Relaxed crystal structures

Gd2ZrO5 (Pnma), relaxed in r2SCAN:
{"group": "Pnma", "cell": {"a": 7.619, "b": 10.864, "c": 5.433}, "sites": [["Gd", "8d", 0.1269, 0.4251, 0.2819], ["Zr", "4c", 0.8752, 0.25, 0.7562], ["O", "4c", 0.1222, 0.25, 0.5752], ["O", "8d", 0.9159, 0.3906, -0.0083], ["O", "8d", 0.3418, 0.4026, 0.0029]]}

Ti2VO5 (C2/c), relaxed in r2SCAN:
{"group": "C2/c", "cell": {"a": 10.094, "b": 5.048, "c": 7.093, "beta": 110.95}, "sites": [["Ti", "8f", 0.1314, 0.4867, 0.2154], ["V", "4a", 0, 0, 0], ["O", "4e", 0, 0.2061, 0.25], ["O", "8f", 0.084, 0.3494, 0.9426], ["O", "8f", 0.194, 0.1653, 0.6615]]}

Gd2ZrO5 (Pnma), relaxed in r2SCAN:
{"group": "Pnma", "cell": {"a": 10.763, "b": 3.781, "c": 11.631}, "sites": [["Gd", "4c", 0.1262, 0.25, 0.2274], ["Gd", "4c", 0.1304, 0.25, 0.5611], ["Zr", "4c", 0.1635, 0.25, 0.8904], ["O", "4c", 0.9875, 0.25, 0.8496], ["O", "4c", 0.2336, 0.25, 0.0539], ["O", "4c", 0.2455, 0.25, 0.734], ["O", "4c", 0.2621, 0.25, 0.3921], ["O", "4c", 0.499, 0.25, 0.1048]]}
